Relaxed structures: NiWF6

In NiWF6, every W atom was replaced by V, Sn or Pt. Each began in the structure of NiWF6, and the atoms and the lattice relaxed within its symmetry.

NiWF6 (R-3), spin-polarized, relaxed in r2SCAN (our DFT code):
{"group": "R-3", "cell": {"a": 5.008, "c": 14.001}, "sites": [["F", "18f", 0.0082, 0.3659, 0.2507], ["Ni", "3a", 0, 0, 0], ["W", "3b", 0, 0, 0.5]]}

NiWF6 (R-3), spin-polarized, relaxed in BEEF-vdW (VASP):
{"group": "R-3", "cell": {"a": 5.171, "c": 14.313}, "sites": [["F", "18f", 0.0155, 0.6421, 0.2491], ["Ni", "3a", 0, 0, 0], ["W", "3b", 0, 0, 0.5]]}

NiWF6 (R-3), spin-polarized, relaxed in HSEsol (our DFT code):
{"group": "R-3", "cell": {"a": 5.064, "c": 13.93}, "sites": [["F", "18f", 0.0075, 0.3811, 0.2511], ["Ni", "3a", 0, 0, 0], ["W", "3b", 0, 0, 0.5]]}

NiVF6 (R-3), spin-polarized, not the ground state, relaxed in r2SCAN (our DFT code):
{"group": "R-3", "cell": {"a": 4.962, "c": 13.338}, "sites": [["F", "18f", 0.0136, 0.3831, 0.2473], ["Ni", "3a", 0, 0, 0], ["V", "3b", 0, 0, 0.5]]}

NiVF6 (R-3), spin-polarized, not the ground state, relaxed in PBEsol (our DFT code):
{"group": "R-3", "cell": {"a": 5.019, "c": 13.254}, "sites": [["F", "18f", 0.0125, 0.393, 0.2476], ["Ni", "3a", 0, 0, 0], ["V", "3b", 0, 0, 0.5]]}

NiVF6 (R-3), spin-polarized, not the ground state, relaxed in BEEF-vdW (VASP):
{"group": "R-3", "cell": {"a": 5.1, "c": 13.583}, "sites": [["F", "18f", 0.0148, 0.6255, 0.2471], ["Ni", "3a", 0, 0, 0], ["V", "3b", 0, 0, 0.5]]}

NiVF6 (R-3), spin-polarized, not the ground state, relaxed in r2SCAN+rVV10 (our DFT code):
{"group": "R-3", "cell": {"a": 4.857, "c": 13.345}, "sites": [["F", "18f", 0.0136, 0.6444, 0.2473], ["Ni", "3a", 0, 0, 0], ["V", "3b", 0, 0, 0.5]]}

NiVF6 (R-3), held on the lattice of NiWF6, spin-polarized, relaxed in r2SCAN (our DFT code):
{"group": "R-3", "cell": {"a": 5.008, "c": 14.0}, "sites": [["F", "18f", 0.011, 0.4014, 0.2456], ["Ni", "3a", 0, 0, 0], ["V", "3b", 0, 0, 0.5]]}

NiVF6 (R-3), held on the lattice of NiWF6, spin-polarized, relaxed in PBEsol (our DFT code):
{"group": "R-3", "cell": {"a": 5.072, "c": 13.948}, "sites": [["F", "18f", 0.0099, 0.416, 0.2457], ["Ni", "3a", 0, 0, 0], ["V", "3b", 0, 0, 0.5]]}
